Relaxed structures from a DFT study of these cases:
- Zr in place of one Rh atom in the top plane of the Rh(111) surface
- Zr in place of one Rh atom 2.2 Å below the Rh(111) surface
- Zr in place of one Rh atom 4.3 Å below the Rh(111) surface

They can include metastable forms, forms that only their symmetry keeps from distorting, and reference structures, such as a clean host or a free molecule. Many lattices were held, and may come from another functional. Learned potentials proposed many of the starting structures, and made any amorphous part.

A slab (53 Rh and 1 Zr atoms), relaxed in rev-vdW-DF2 with the first 18 atoms held:
54
Lattice="8.0755 0 0 -4.0377 6.9936 0 0 0 24.5" pbc="T T F"
Rh 1.346 0.777 5.5
Rh 4.038 0.777 5.5
Rh 6.73 0.777 5.5
Rh 0 3.108 5.5
Rh 2.692 3.108 5.5
Rh 5.384 3.108 5.5
Rh -1.346 5.439 5.5
Rh 1.346 5.439 5.5
Rh 4.038 5.439 5.5
Rh 0 0 7.698
Rh 2.692 0 7.698
Rh 5.384 0 7.698
Rh -1.346 2.331 7.698
Rh 1.346 2.331 7.698
Rh 4.038 2.331 7.698
Rh -2.692 4.662 7.698
Rh 0 4.662 7.698
Rh 2.692 4.662 7.698
Rh 0.005 1.554 9.874
Rh 2.687 1.554 9.874
Rh 5.384 1.554 9.873
Rh -1.344 3.89 9.874
Rh 1.346 3.885 9.873
Rh 4.035 3.89 9.874
Rh -2.692 6.217 9.884
Rh -0.003 6.212 9.874
Rh 2.694 6.212 9.874
Rh 1.346 0.778 12.095
Rh 4.043 0.78 12.062
Rh 6.724 0.78 12.062
Rh -0.002 3.107 12.09
Rh 2.693 3.107 12.09
Rh 5.384 3.102 12.062
Rh -1.345 5.439 12.095
Rh 1.346 5.441 12.09
Rh 4.037 5.439 12.095
Rh 5.384 0.014 14.247
Rh 4.05 2.324 14.247
Rh 6.717 2.324 14.247
Rh 1.346 2.319 14.286
Rh -2.692 4.677 14.296
Rh -0.011 4.669 14.286
Rh 2.702 4.669 14.286
Rh -4.025 6.986 14.296
Rh -1.358 6.986 14.296
Rh 0 1.576 16.435
Rh 2.692 1.576 16.435
Rh 5.384 1.554 16.41
Rh -1.327 3.874 16.435
Rh 1.346 3.885 16.436
Rh 4.019 3.874 16.435
Rh 0.019 6.206 16.435
Rh 2.673 6.206 16.435
Zr -2.692 6.217 16.661

A slab (53 Rh and 1 Zr atoms), relaxed in rev-vdW-DF2 with the first 18 atoms held:
54
Lattice="8.0755 0 0 -4.0377 6.9936 0 0 0 24.5" pbc="T T F"
Rh 1.346 0.777 5.5
Rh 4.038 0.777 5.5
Rh 6.73 0.777 5.5
Rh 0 3.108 5.5
Rh 2.692 3.108 5.5
Rh 5.384 3.108 5.5
Rh -1.346 5.439 5.5
Rh 1.346 5.439 5.5
Rh 4.038 5.439 5.5
Rh 0 0 7.698
Rh 2.692 0 7.698
Rh 5.384 0 7.698
Rh -1.346 2.331 7.698
Rh 1.346 2.331 7.698
Rh 4.038 2.331 7.698
Rh -2.692 4.662 7.698
Rh 0 4.662 7.698
Rh 2.692 4.662 7.698
Rh 0 1.555 9.882
Rh 2.691 1.554 9.877
Rh 5.384 1.554 9.877
Rh -1.337 3.891 9.862
Rh 1.337 3.891 9.862
Rh 4.038 3.886 9.877
Rh -2.691 6.216 9.882
Rh 0 6.206 9.862
Rh 2.691 6.216 9.882
Rh 1.355 0.782 12.102
Rh 4.038 0.765 12.065
Rh 6.721 0.782 12.102
Rh 0 3.108 12.1
Rh 2.681 3.115 12.065
Rh 5.395 3.115 12.065
Rh -1.346 5.44 12.1
Rh 1.346 5.44 12.1
Rh 4.038 5.429 12.102
Rh 0 0 14.277
Rh 2.695 0.002 14.285
Rh 5.382 0.002 14.285
Rh 1.349 2.333 14.285
Rh 6.727 2.333 14.285
Rh 0 4.663 14.294
Rh 2.692 4.66 14.285
Rh 5.384 4.66 14.285
Zr 4.038 2.332 14.374
Rh 0 1.551 16.43
Rh -1.367 3.873 16.439
Rh 1.367 3.873 16.439
Rh -2.694 6.218 16.43
Rh 0 6.241 16.439
Rh 2.695 6.218 16.43
Rh 2.669 1.541 16.531
Rh 5.407 1.541 16.531
Rh 4.038 3.912 16.531

A slab (53 Rh and 1 Zr atoms), relaxed in rev-vdW-DF2 with the first 18 atoms held:
54
Lattice="8.0755 0 0 -4.0377 6.9936 0 0 0 24.5" pbc="T T F"
Rh 1.346 0.777 5.5
Rh 4.038 0.777 5.5
Rh 6.73 0.777 5.5
Rh 0 3.108 5.5
Rh 2.692 3.108 5.5
Rh 5.384 3.108 5.5
Rh -1.346 5.439 5.5
Rh 1.346 5.439 5.5
Rh 4.038 5.439 5.5
Rh 0 0 7.698
Rh 2.692 0 7.698
Rh 5.384 0 7.698
Rh -1.346 2.331 7.698
Rh 1.346 2.331 7.698
Rh 4.038 2.331 7.698
Rh -2.692 4.662 7.698
Rh 0 4.662 7.698
Rh 2.692 4.662 7.698
Rh -0.004 1.552 9.891
Rh 2.692 1.551 9.897
Rh 5.387 1.552 9.891
Rh -1.346 3.873 9.862
Rh 1.344 3.887 9.897
Rh 4.04 3.887 9.897
Rh -2.703 6.223 9.862
Rh 0.011 6.223 9.862
Rh 2.692 6.221 9.891
Rh 1.345 0.781 12.118
Rh 4.038 0.781 12.118
Rh 6.73 0.777 12.118
Rh 0.003 3.106 12.118
Rh 2.692 3.108 12.117
Rh 5.38 3.106 12.118
Zr -1.346 5.439 12.116
Rh 1.349 5.438 12.118
Rh 4.034 5.438 12.118
Rh -1.346 2.337 14.295
Rh 1.353 2.335 14.315
Rh 4.031 2.335 14.315
Rh 2.692 4.655 14.315
Rh -4.033 6.991 14.295
Rh 1.341 6.991 14.295
Rh 2.692 0.009 14.366
Rh 0.007 4.658 14.366
Rh 5.376 4.658 14.366
Rh 0.002 1.555 16.459
Rh 2.692 1.586 16.523
Rh 5.382 1.555 16.459
Rh -1.346 3.876 16.49
Rh 1.373 3.87 16.523
Rh 4.01 3.87 16.523
Rh -2.7 6.222 16.49
Rh 0.008 6.221 16.49
Rh 2.692 6.215 16.459
